Relaxed point defects in Mn2FeGe5 (P-4n2)

Each is one defect in a periodic cell, named by the atoms that it adds and removes. Nearby atoms may have rearranged, and its site needn't be the most stable one. Unless it was free, the lattice is the bulk crystal's, which may come from another functional.

Ga in place of one Mn atom (Fe16GaGe80Mn31, net moment 2 μB), relaxed in r2SCAN:
128
Lattice="11.5069 0 0 11.5069 11.5069 0 23.0138 0 13.9873" pbc="T T T"
Mn 5.76 0.006 0.022
Mn 11.516 0.012 0.009
Mn 11.508 5.758 0.02
Mn 17.266 5.761 0.026
Ge 12.939 1.975 0.616
Ge 7.135 1.976 0.683
Ge 10.116 3.811 0.675
Ge 15.91 3.806 0.688
Ge 12.901 7.697 0.683
Ge 18.622 7.719 0.715
Ge 15.902 9.542 0.697
Ge 21.635 9.556 0.682
Fe 2.911 0.006 1.2
Fe 8.622 0.011 1.224
Fe 8.635 5.766 1.242
Fe 14.389 5.75 1.24
Ge 24.017 10.248 1.939
Ge 10.538 1.254 1.981
Ge 4.833 1.192 2.077
Ge 12.437 4.566 2.077
Ge 18.194 4.611 2.108
Ge 10.584 6.934 2.101
Ge 16.339 6.903 2.102
Ge 18.201 10.345 2.097
Mn 8.62 2.9 2.426
Mn 14.392 2.896 2.387
Mn 14.402 8.611 2.434
Mn 20.151 8.648 2.42
Ge 13.364 0.978 3.342
Ge 7.571 1.001 3.478
Ge 15.414 4.755 3.49
Ge 21.177 4.792 3.48
Ge 13.359 6.705 3.479
Ge 19.138 6.763 3.502
Mn 17.28 8.622 3.538
Mn 23.036 8.678 3.532
Ge 26.954 10.532 3.453
Ge 21.148 10.604 3.462
Mn 11.491 2.845 3.557
Mn 17.244 2.893 3.558
Mn 17.277 5.745 4.641
Mn 17.251 0.003 4.659
Mn 23.015 5.76 4.674
Ga 23.234 11.285 4.749
Ge 15.444 1.9 4.847
Ge 25.004 9.396 4.829
Ge 21.138 1.981 4.874
Ge 13.276 3.807 4.886
Ge 19.054 3.835 4.863
Ge 27.039 7.635 4.884
Ge 21.261 7.743 4.917
Ge 19.054 9.593 4.867
Fe 20.022 0.042 5.819
Fe 25.891 5.738 5.809
Fe 20.134 5.779 5.801
Fe 25.936 11.463 5.809
Ge 18.149 1.635 6.236
Ge 16.333 4.14 6.235
Ge 12.412 1.622 6.335
Ge 22.073 4.185 6.295
Ge 23.928 7.349 6.297
Ge 18.186 7.351 6.255
Ge 27.861 9.892 6.25
Ge 22.015 10.023 6.502
Mn 20.109 2.895 7.021
Mn 25.902 2.877 7.014
Mn 25.915 8.607 7.018
Mn 31.614 8.629 7.034
Ge 15.782 0.906 7.67
Ge 21.452 0.958 7.693
Ge 18.744 4.84 7.679
Ge 24.523 4.828 7.693
Ge 21.485 6.684 7.703
Ge 27.257 6.657 7.702
Ge 24.569 10.555 7.704
Ge 30.221 10.604 7.684
Fe 17.248 2.882 8.228
Fe 28.765 8.62 8.231
Fe 23.004 2.903 8.272
Fe 23.003 8.603 8.298
Ge 19.176 1.705 9.084
Ge 24.957 1.707 9.071
Ge 26.822 4.045 9.086
Ge 21.047 4.051 9.094
Ge 24.966 7.453 9.095
Ge 30.695 7.451 9.091
Ge 26.835 9.787 9.096
Ge 32.538 9.759 9.129
Mn 23.01 5.751 9.413
Mn 28.763 5.751 9.414
Mn 28.754 11.504 9.445
Mn 34.508 11.495 9.359
Mn 20.142 0.01 10.547
Ge 21.977 1.893 10.459
Ge 27.717 1.893 10.464
Ge 24.047 3.863 10.468
Ge 29.798 3.87 10.477
Ge 27.734 7.632 10.482
Ge 33.483 7.631 10.484
Ge 29.805 9.616 10.474
Ge 35.545 9.608 10.465
Mn 37.385 11.499 10.54
Mn 25.894 5.746 10.551
Mn 31.636 5.758 10.553
Mn 37.399 8.628 11.648
Mn 25.885 2.879 11.657
Mn 31.641 2.882 11.652
Mn 31.646 8.635 11.657
Ge 24.1 0.969 11.843
Ge 39.195 10.555 11.85
Ge 29.845 0.954 11.852
Ge 27.682 4.805 11.865
Ge 33.433 4.812 11.857
Ge 29.862 6.713 11.875
Ge 35.611 6.708 11.857
Ge 33.427 10.545 11.862
Fe 28.772 2.885 12.801
Fe 34.514 2.881 12.789
Fe 34.531 8.636 12.803
Fe 40.276 8.632 12.809
Ge 26.839 1.276 13.222
Ge 32.562 1.252 13.211
Ge 30.721 4.492 13.244
Ge 36.477 4.501 13.235
Ge 42.218 10.233 13.242
Ge 36.493 10.271 13.196
Ge 32.572 7.039 13.26
Ge 38.33 7.033 13.25

Ga in place of one Fe atom (Fe15GaGe80Mn32, net moment 3 μB), relaxed in r2SCAN:
128
Lattice="11.5069 0 0 11.5069 11.5069 0 23.0138 0 13.9873" pbc="T T T"
Ge 6.914 1.938 0.799
Ge 12.674 1.934 0.806
Ge 10.345 3.822 0.806
Ge 16.104 3.817 0.799
Ge 12.681 7.697 0.791
Ge 18.429 7.695 0.783
Ge 16.095 9.567 0.783
Ge 21.844 9.567 0.79
Fe 2.881 0.002 1.112
Fe 8.63 5.754 1.112
Fe 14.388 5.759 1.116
Fe 20.137 11.503 1.116
Ge 4.766 1.01 2.169
Ge 10.519 1.007 2.179
Mn 8.635 2.868 2.217
Mn 14.383 2.887 2.218
Ge 12.499 4.749 2.179
Ge 18.252 4.746 2.169
Ge 10.52 6.775 2.156
Ge 16.273 6.775 2.163
Mn 14.39 8.64 2.214
Mn 20.135 8.622 2.213
Ge 18.252 10.488 2.163
Ge 24.005 10.487 2.156
Mn 17.263 2.878 3.307
Mn 17.263 8.631 3.325
Mn 23.016 8.631 3.329
Mn 11.509 2.878 3.356
Ge 13.456 1.098 3.532
Ge 21.069 4.656 3.533
Ge 13.454 6.88 3.545
Ge 19.174 6.869 3.547
Ge 21.07 10.383 3.544
Ge 26.859 10.393 3.547
Ge 7.669 1.112 3.555
Ge 15.349 4.644 3.555
Mn 23.017 5.787 4.444
Mn 23.015 11.475 4.444
Mn 17.261 5.759 4.506
Mn 28.771 11.503 4.506
Ge 21.395 1.912 4.945
Ge 13.13 3.844 4.945
Ge 21.387 7.705 4.925
Ge 27.176 7.716 4.947
Ge 18.857 9.546 4.947
Ge 24.645 9.557 4.925
Ge 15.689 1.953 4.953
Ge 18.836 3.803 4.953
Fe 20.099 5.773 5.683
Fe 25.923 5.782 5.699
Fe 25.934 11.489 5.684
Fe 31.615 11.48 5.698
Ge 12.487 1.362 6.182
Ge 22.04 4.395 6.186
Ge 23.929 7.168 6.317
Ge 22.103 10.096 6.317
Ge 18.159 1.373 6.375
Ge 16.366 4.383 6.375
Ge 18.166 7.144 6.373
Ge 27.866 10.118 6.372
Mn 14.396 2.893 6.914
Mn 20.129 2.862 6.914
Mn 20.14 8.612 6.915
Mn 25.892 8.651 6.915
Ge 21.175 0.806 7.812
Ge 15.546 0.94 7.801
Ge 18.979 4.814 7.8
Ge 24.853 4.946 7.81
Ge 21.335 6.661 7.764
Ge 27.07 6.71 7.783
Ge 24.696 10.603 7.763
Ge 30.465 10.552 7.782
Ga 23.012 2.871 7.96
Fe 17.262 2.878 8.109
Fe 23.015 8.632 8.09
Fe 28.769 8.631 8.126
Ge 30.669 7.599 9.149
Ge 26.869 9.664 9.149
Mn 22.998 0.023 9.237
Ge 19.127 1.863 9.183
Ge 26.905 3.893 9.182
Mn 23.033 5.734 9.237
Mn 28.769 5.764 9.226
Ge 24.898 7.652 9.171
Ge 32.64 9.61 9.171
Mn 28.77 11.499 9.227
Ge 24.934 1.906 9.252
Ge 21.099 3.851 9.253
Mn 25.901 0.001 10.344
Mn 25.903 5.775 10.31
Mn 31.639 5.756 10.344
Mn 31.635 11.488 10.31
Ge 27.815 7.54 10.541
Ge 29.724 9.722 10.541
Ge 27.819 1.754 10.558
Ge 29.719 4.004 10.559
Ge 33.57 7.504 10.556
Ge 35.475 9.76 10.556
Ge 22.015 1.689 10.685
Ge 24.015 4.066 10.683
Mn 25.914 2.88 11.524
Mn 31.623 2.876 11.525
Mn 31.648 8.626 11.5
Mn 37.397 8.637 11.499
Ge 30.039 0.916 11.945
Ge 27.499 4.84 11.945
Ge 30.029 6.68 11.942
Ge 35.804 6.688 11.948
Ge 33.241 10.575 11.949
Ge 39.018 10.583 11.94
Ge 24.312 0.929 11.984
Ge 33.226 4.828 11.985
Fe 28.769 2.878 12.7
Fe 34.522 2.878 12.729
Fe 34.523 8.632 12.702
Fe 40.276 8.631 12.696
Ge 26.821 1.492 13.378
Ge 32.547 1.529 13.413
Ge 36.498 4.228 13.412
Ge 30.717 4.262 13.38
Ge 38.31 7.247 13.355
Ge 32.559 7.252 13.364
Ge 36.487 10.012 13.363
Ge 42.241 10.016 13.355
Mn 23.009 0.002 13.915
Mn 28.764 5.76 13.91
Mn 34.53 5.754 13.916
Mn 40.281 11.503 13.91

Ga in place of one Ge atom (Fe16GaGe79Mn32, net moment 0.7 μB), relaxed in r2SCAN:
128
Lattice="11.5069 0 0 11.5069 11.5069 0 23.0138 0 13.9873" pbc="T T T"
Ge 7.061 1.953 0.724
Ge 12.811 1.951 0.733
Ge 10.206 3.8 0.73
Ge 15.946 3.801 0.722
Ge 12.816 7.712 0.726
Ge 18.57 7.709 0.722
Ge 15.949 9.553 0.723
Ge 21.71 9.551 0.728
Fe 8.63 5.753 1.208
Fe 14.384 5.756 1.206
Fe 14.384 11.505 1.208
Fe 20.136 11.505 1.201
Ge 4.81 1.118 2.116
Ge 10.563 1.11 2.119
Ge 12.457 4.637 2.117
Ge 18.202 4.632 2.114
Ge 10.563 6.866 2.111
Ge 16.317 6.868 2.117
Ge 18.204 10.392 2.115
Ge 23.953 10.405 2.133
Mn 8.63 2.877 2.361
Mn 14.385 2.871 2.367
Mn 14.385 8.63 2.368
Mn 20.136 8.624 2.366
Ge 7.636 1.022 3.51
Ge 13.378 1.028 3.541
Mn 11.511 2.88 3.474
Mn 17.262 2.874 3.49
Ge 15.384 4.729 3.513
Ge 21.15 4.728 3.504
Ge 13.378 6.768 3.501
Ge 19.131 6.765 3.499
Mn 17.262 8.629 3.486
Mn 23.015 8.62 3.48
Ge 21.135 10.483 3.492
Ge 26.897 10.493 3.501
Mn 17.268 0 4.609
Mn 17.263 5.751 4.61
Mn 23.015 5.752 4.614
Mn 23.009 11.47 4.576
Ge 15.518 1.945 4.905
Ge 21.319 1.92 4.913
Ge 13.235 3.804 4.922
Ge 19.012 3.811 4.886
Ge 21.272 7.684 4.884
Ge 27.027 7.689 4.886
Ge 19.004 9.568 4.887
Ge 24.76 9.565 4.88
Fe 20.138 0 5.776
Fe 20.14 5.75 5.783
Fe 25.892 5.755 5.779
Fe 25.915 11.489 5.765
Ga 12.408 1.538 6.294
Ge 18.188 1.552 6.279
Ge 16.347 4.218 6.292
Ge 22.102 4.206 6.294
Ge 18.185 7.299 6.281
Ge 23.939 7.301 6.28
Ge 22.095 9.949 6.263
Ge 27.851 9.954 6.274
Mn 20.142 2.88 6.992
Mn 25.918 2.901 6.998
Mn 20.139 8.633 6.989
Mn 25.892 8.629 6.989
Ge 15.696 0.927 7.704
Ge 21.499 0.94 7.676
Ge 18.828 4.834 7.721
Ge 24.578 4.829 7.719
Ge 21.451 6.681 7.721
Ge 27.203 6.679 7.722
Ge 24.563 10.593 7.676
Ge 30.336 10.588 7.715
Fe 17.269 2.88 8.206
Fe 23.007 2.908 8.242
Fe 23.016 8.634 8.197
Fe 28.769 8.632 8.2
Ge 24.944 1.749 9.063
Ge 19.208 1.751 9.097
Ge 21.072 4.003 9.118
Ge 26.835 4.001 9.11
Ge 24.948 7.513 9.107
Ge 30.705 7.518 9.11
Ge 26.83 9.762 9.095
Ge 32.593 9.768 9.097
Mn 17.261 0.005 9.359
Mn 23.017 0.002 9.36
Mn 23.017 5.763 9.371
Mn 28.77 5.757 9.368
Mn 20.136 0.001 10.491
Mn 25.891 0.011 10.477
Ge 22.005 1.866 10.488
Ge 27.757 1.864 10.492
Ge 24.025 3.884 10.485
Ge 29.778 3.888 10.492
Mn 25.894 5.76 10.488
Mn 31.643 5.76 10.487
Ge 27.759 7.624 10.491
Ge 33.514 7.627 10.492
Ge 29.773 9.651 10.495
Ge 35.537 9.653 10.487
Mn 25.895 2.884 11.612
Mn 31.645 2.879 11.611
Mn 31.643 8.632 11.604
Mn 37.398 8.634 11.606
Ge 24.147 0.945 11.878
Ge 29.897 0.944 11.881
Ge 27.64 4.818 11.881
Ge 33.393 4.816 11.879
Ge 29.896 6.694 11.882
Ge 35.65 6.694 11.88
Ge 33.394 10.569 11.879
Ge 39.137 10.571 11.881
Fe 28.766 2.879 12.775
Fe 34.522 2.879 12.776
Fe 34.522 8.632 12.773
Fe 40.274 8.633 12.772
Ge 26.811 1.331 13.279
Ge 32.567 1.33 13.276
Ge 30.725 4.424 13.279
Ge 36.475 4.428 13.277
Ge 32.565 7.082 13.271
Ge 38.318 7.081 13.271
Ge 36.475 10.178 13.278
Ge 42.232 10.184 13.269
Mn 23.015 -0.001 13.981
Mn 28.766 0 13.984
Mn 28.768 5.754 13.985
Mn 34.521 5.757 13.983

Sb in place of one Mn atom (Fe16Ge80Mn31Sb, net moment 3.4 μB), relaxed in r2SCAN:
128
Lattice="11.5069 0 0 11.5069 11.5069 0 23.0138 0 13.9873" pbc="T T T"
Ge 7.071 1.97 0.701
Ge 12.84 1.958 0.682
Ge 10.174 3.82 0.708
Ge 15.993 3.809 0.719
Ge 12.84 7.687 0.708
Ge 18.528 7.697 0.719
Ge 15.943 9.537 0.701
Ge 21.68 9.549 0.682
Fe 2.917 0.005 1.163
Fe 14.384 5.748 1.202
Fe 8.63 5.759 1.202
Fe 20.097 11.502 1.163
Ge 10.482 1.244 1.907
Ge 24.039 10.263 1.907
Ge 4.829 1.145 2.085
Ge 12.444 4.626 2.106
Ge 18.203 4.671 2.119
Ge 16.318 6.836 2.119
Ge 10.57 6.881 2.106
Ge 18.184 10.362 2.085
Mn 14.398 2.919 2.298
Mn 20.123 8.588 2.298
Mn 8.607 2.907 2.382
Mn 14.407 8.6 2.382
Ge 13.602 0.995 3.385
Ge 20.919 10.511 3.385
Ge 7.577 1.026 3.473
Mn 11.48 2.848 3.459
Mn 17.252 2.899 3.456
Ge 15.367 4.713 3.527
Ge 21.13 4.783 3.496
Ge 13.39 6.723 3.496
Ge 19.154 6.794 3.527
Mn 17.269 8.608 3.456
Mn 23.041 8.659 3.459
Ge 26.944 10.48 3.473
Sb 11.507 0 4.63
Mn 17.26 0 4.616
Mn 17.26 5.753 4.574
Mn 23.014 5.753 4.622
Ge 21.065 2.111 4.846
Ge 24.962 9.396 4.846
Ge 15.576 1.952 4.93
Ge 13.216 3.755 4.935
Ge 18.954 3.851 4.905
Ge 27.074 7.656 4.905
Ge 21.304 7.752 4.935
Ge 18.945 9.555 4.93
Fe 20.022 0.026 5.784
Fe 25.886 5.73 5.771
Fe 20.142 5.777 5.771
Fe 26.006 11.481 5.784
Ge 18.157 1.564 6.289
Ge 22.096 4.225 6.326
Ge 16.354 4.268 6.313
Ge 18.166 7.239 6.313
Ge 23.931 7.282 6.326
Ge 27.87 9.943 6.289
Ge 12.549 1.471 6.611
Ge 21.972 10.036 6.611
Mn 14.445 2.906 7.013
Mn 20.103 2.909 6.987
Mn 25.924 8.598 6.987
Mn 31.583 8.601 7.013
Ge 15.744 0.918 7.73
Ge 21.365 0.974 7.741
Ge 24.587 4.828 7.725
Ge 21.44 6.679 7.725
Ge 24.663 10.533 7.741
Ge 30.284 10.589 7.73
Ge 18.846 4.843 7.751
Ge 27.181 6.663 7.751
Fe 17.265 2.894 8.201
Fe 28.763 8.613 8.201
Fe 23.02 2.906 8.275
Fe 23.008 8.601 8.275
Ge 19.172 1.781 9.133
Ge 21.069 4.004 9.122
Ge 26.849 4.006 9.119
Ge 24.958 7.503 9.122
Ge 30.686 7.501 9.119
Ge 26.856 9.725 9.133
Ge 24.997 1.812 9.166
Ge 32.538 9.695 9.166
Mn 23.014 0 9.269
Mn 17.26 0 9.415
Mn 23.014 5.753 9.359
Mn 28.767 5.753 9.36
Mn 20.148 0.013 10.472
Ge 22.025 1.862 10.477
Ge 27.768 1.873 10.497
Ge 24.013 3.916 10.509
Ge 29.762 3.912 10.514
Mn 25.901 5.753 10.484
Mn 31.633 5.754 10.484
Ge 27.772 7.594 10.514
Ge 33.521 7.59 10.509
Ge 29.766 9.634 10.497
Ge 35.51 9.645 10.477
Mn 37.386 11.494 10.472
Mn 25.891 2.88 11.595
Mn 31.643 2.878 11.586
Mn 31.643 8.627 11.595
Mn 37.399 8.628 11.586
Ge 29.89 0.931 11.866
Ge 24.159 0.957 11.877
Ge 27.622 4.817 11.899
Ge 33.377 4.821 11.882
Ge 29.912 6.689 11.899
Ge 35.665 6.686 11.882
Ge 33.375 10.55 11.877
Ge 39.152 10.576 11.866
Fe 34.508 2.874 12.75
Fe 34.534 8.633 12.75
Fe 28.778 2.884 12.756
Fe 40.264 8.623 12.756
Ge 32.545 1.289 13.2
Ge 36.496 10.218 13.2
Ge 26.833 1.35 13.256
Ge 30.726 4.419 13.274
Ge 36.476 4.403 13.292
Ge 32.566 7.104 13.292
Ge 38.315 7.088 13.274
Ge 42.209 10.157 13.256
Mn 23.014 0 13.951
Mn 28.767 0 13.967
Mn 28.767 5.753 13.968
Mn 34.521 5.753 13.97

Sb in place of one Fe atom (Fe15Ge80Mn32Sb, net moment 3 μB), relaxed in r2SCAN:
128
Lattice="11.5069 0 0 11.5069 11.5069 0 23.0138 0 13.9873" pbc="T T T"
Ge 6.944 1.95 0.789
Ge 12.711 1.934 0.793
Ge 10.303 3.82 0.793
Ge 16.07 3.804 0.789
Ge 12.729 7.706 0.763
Ge 18.482 7.699 0.753
Ge 16.038 9.561 0.753
Ge 21.792 9.554 0.763
Fe 8.627 5.758 1.144
Fe 14.387 11.502 1.144
Fe 14.387 5.759 1.152
Fe 20.133 11.501 1.152
Ge 4.788 1.027 2.144
Ge 18.226 4.726 2.144
Ge 10.54 6.816 2.129
Ge 16.295 6.811 2.138
Ge 18.225 10.449 2.138
Ge 23.98 10.445 2.129
Ge 10.538 1.03 2.173
Ge 12.476 4.724 2.173
Mn 8.634 2.864 2.264
Mn 14.38 2.89 2.264
Mn 14.393 8.633 2.26
Mn 20.128 8.627 2.26
Mn 17.26 2.877 3.329
Mn 11.507 2.877 3.413
Mn 17.26 8.63 3.381
Mn 23.014 8.63 3.377
Ge 13.456 1.049 3.482
Ge 7.658 1.065 3.525
Ge 15.356 4.689 3.525
Ge 21.065 4.705 3.482
Ge 19.158 6.839 3.519
Ge 13.436 6.851 3.521
Ge 21.085 10.409 3.521
Ge 26.869 10.422 3.519
Mn 23.007 5.793 4.445
Mn 23.02 11.467 4.445
Mn 17.255 5.766 4.523
Mn 28.773 11.494 4.523
Ge 15.647 1.945 4.91
Ge 21.34 1.893 4.936
Ge 18.873 3.809 4.91
Ge 13.181 3.861 4.936
Ge 21.345 7.708 4.907
Ge 27.11 7.713 4.904
Ge 18.917 9.547 4.904
Ge 24.683 9.552 4.907
Fe 20.059 5.797 5.685
Fe 25.934 5.795 5.721
Fe 25.969 11.463 5.685
Fe 31.601 11.466 5.721
Ge 12.575 1.396 6.054
Ge 21.946 4.357 6.054
Ge 18.157 1.422 6.322
Ge 16.364 4.332 6.322
Ge 18.155 7.244 6.305
Ge 23.922 7.199 6.296
Ge 27.873 10.016 6.305
Ge 22.106 10.061 6.296
Mn 14.454 2.89 6.943
Mn 20.067 2.863 6.943
Mn 20.143 8.609 6.94
Mn 25.884 8.651 6.94
Ge 15.663 0.916 7.725
Ge 18.857 4.837 7.725
Ge 21.374 6.641 7.734
Ge 24.653 10.62 7.734
Ge 21.108 0.744 7.829
Ge 24.92 5.009 7.829
Ge 27.137 6.713 7.756
Ge 30.397 10.548 7.756
Sb 23.014 2.877 8.013
Fe 17.26 2.877 8.124
Fe 23.014 8.63 8.121
Fe 28.767 8.63 8.16
Ge 30.684 7.553 9.121
Ge 26.851 9.708 9.121
Ge 19.104 1.826 9.183
Ge 26.924 3.928 9.183
Ge 24.924 7.645 9.164
Ge 32.611 9.615 9.164
Mn 22.986 0.022 9.287
Ge 25.124 1.857 9.27
Ge 20.904 3.897 9.27
Mn 23.041 5.731 9.287
Mn 28.771 5.776 9.297
Mn 28.763 11.485 9.297
Mn 25.91 5.78 10.348
Mn 31.624 11.481 10.348
Mn 31.631 5.791 10.448
Mn 37.41 11.469 10.448
Ge 33.564 7.531 10.544
Ge 27.793 7.584 10.525
Ge 29.741 9.677 10.525
Ge 35.477 9.729 10.544
Ge 27.822 1.765 10.567
Ge 29.713 3.988 10.567
Ge 21.982 1.709 10.718
Ge 24.046 4.045 10.718
Mn 31.648 8.625 11.528
Mn 37.393 8.635 11.528
Mn 25.932 2.872 11.569
Mn 31.603 2.882 11.569
Ge 29.952 6.688 11.927
Ge 35.768 6.69 11.936
Ge 33.274 10.57 11.936
Ge 39.09 10.573 11.927
Ge 24.257 0.937 11.966
Ge 30.01 0.915 11.953
Ge 27.525 4.839 11.953
Ge 33.278 4.816 11.966
Fe 28.767 2.877 12.733
Fe 34.521 8.63 12.727
Fe 40.274 8.63 12.73
Fe 34.521 2.877 12.775
Ge 32.56 7.169 13.306
Ge 38.304 7.205 13.337
Ge 36.481 10.091 13.306
Ge 42.244 10.056 13.337
Ge 26.826 1.428 13.355
Ge 32.543 1.5 13.42
Ge 30.709 4.325 13.355
Ge 36.499 4.253 13.42
Mn 22.998 0.003 13.945
Mn 28.753 5.766 13.943
Mn 34.537 5.751 13.945
Mn 40.288 11.495 13.943

Sb in place of one Ge atom (Fe16Ge79Mn32Sb, net moment 0.8 μB), relaxed in r2SCAN:
128
Lattice="11.5069 0 0 11.5069 11.5069 0 23.0138 0 13.9873" pbc="T T T"
Ge 12.805 1.95 0.732
Ge 7.055 1.952 0.728
Ge 10.196 3.797 0.725
Ge 15.967 3.797 0.737
Ge 12.799 7.701 0.732
Ge 18.558 7.699 0.72
Ge 15.948 9.554 0.714
Ge 21.716 9.551 0.725
Fe 8.631 5.749 1.192
Fe 14.384 5.749 1.199
Fe 14.385 11.505 1.189
Fe 20.132 11.503 1.192
Ge 4.809 1.102 2.114
Ge 10.565 1.092 2.122
Ge 12.448 4.635 2.113
Ge 18.213 4.646 2.117
Ge 10.557 6.854 2.112
Ge 16.314 6.872 2.106
Ge 18.202 10.38 2.101
Ge 23.956 10.385 2.105
Mn 20.133 8.618 2.338
Mn 8.635 2.87 2.367
Mn 14.383 2.879 2.365
Mn 14.384 8.623 2.351
Ge 7.608 1.009 3.48
Ge 13.406 0.987 3.456
Mn 11.516 2.857 3.491
Mn 17.263 2.876 3.46
Ge 15.412 4.738 3.483
Ge 21.143 4.727 3.509
Ge 13.377 6.776 3.5
Ge 19.141 6.778 3.503
Mn 17.265 8.624 3.472
Mn 23.013 8.616 3.458
Ge 21.107 10.461 3.487
Ge 26.904 10.465 3.5
Mn 22.997 11.458 4.505
Mn 23.019 5.742 4.603
Mn 17.269 5.758 4.591
Mn 28.769 11.501 4.596
Ge 13.283 3.856 4.847
Ge 15.549 1.931 4.892
Ge 21.214 1.954 4.851
Ge 18.983 3.822 4.893
Ge 21.289 7.695 4.894
Ge 27.039 7.686 4.883
Ge 18.986 9.566 4.895
Ge 24.74 9.557 4.885
Fe 20.135 5.76 5.769
Fe 25.899 5.763 5.783
Fe 25.943 11.47 5.761
Fe 31.635 11.505 5.773
Sb 12.386 1.515 6.294
Ge 18.176 1.527 6.286
Ge 16.358 4.243 6.279
Ge 22.077 4.247 6.316
Ge 18.186 7.285 6.282
Ge 23.937 7.286 6.284
Ge 22.092 9.996 6.28
Ge 27.864 9.953 6.279
Mn 14.436 2.912 6.998
Mn 20.124 2.885 6.986
Mn 20.139 8.632 6.979
Mn 25.899 8.621 6.975
Ge 15.699 0.928 7.729
Ge 18.83 4.837 7.72
Ge 24.596 4.843 7.736
Ge 21.439 6.685 7.722
Ge 27.199 6.681 7.729
Ge 30.338 10.582 7.724
Ge 21.322 0.906 7.817
Ge 24.656 10.551 7.789
Fe 17.262 2.886 8.186
Fe 23.017 8.64 8.181
Fe 28.775 8.628 8.186
Fe 22.991 2.91 8.256
Ge 19.16 1.798 9.147
Ge 21.057 3.999 9.128
Ge 26.857 4.006 9.119
Ge 24.94 7.523 9.111
Ge 30.699 7.521 9.11
Ge 26.863 9.725 9.127
Ge 32.592 9.724 9.115
Ge 24.97 1.823 9.17
Mn 23.023 0.014 9.338
Mn 17.263 0.002 9.361
Mn 23.01 5.761 9.352
Mn 28.772 5.763 9.354
Mn 20.146 0.009 10.441
Ge 22.024 1.865 10.512
Ge 27.769 1.854 10.504
Ge 24.009 3.925 10.52
Ge 29.763 3.925 10.519
Mn 25.89 5.76 10.469
Mn 31.642 5.765 10.479
Ge 27.769 7.6 10.51
Ge 33.522 7.603 10.506
Ge 29.775 9.657 10.497
Ge 35.511 9.657 10.507
Mn 37.394 11.501 10.453
Mn 25.89 2.878 11.588
Mn 31.638 2.877 11.589
Mn 31.645 8.634 11.588
Mn 37.398 8.632 11.584
Ge 24.165 0.937 11.891
Ge 29.92 0.932 11.889
Ge 27.609 4.815 11.899
Ge 33.367 4.817 11.896
Ge 29.911 6.695 11.891
Ge 35.67 6.694 11.894
Ge 33.362 10.572 11.89
Ge 39.131 10.575 11.88
Fe 28.768 2.876 12.767
Fe 34.52 2.876 12.77
Fe 34.519 8.632 12.761
Fe 40.269 8.632 12.761
Ge 32.562 1.35 13.283
Ge 26.81 1.351 13.28
Ge 30.72 4.408 13.279
Ge 36.477 4.4 13.289
Ge 32.565 7.101 13.279
Ge 38.314 7.102 13.28
Ge 42.226 10.147 13.288
Ge 36.475 10.159 13.274
Mn 23.012 -0.001 13.97
Mn 34.52 5.746 13.978
Mn 28.764 5.752 13.976
Mn 40.274 11.505 13.97
